Relaxed crystal structures

In2VSe4 (P-3m1), relaxed in r2SCAN+rVV10:
{"group": "P-3m1", "cell": {"a": 4.03, "c": 13.172}, "sites": [["In", "2d", "1/3", "2/3", 0.2873], ["V", "1a", 0, 0, 0], ["Se", "2d", "1/3", "2/3", 0.0956], ["Se", "2d", "1/3", "2/3", 0.6192]]}
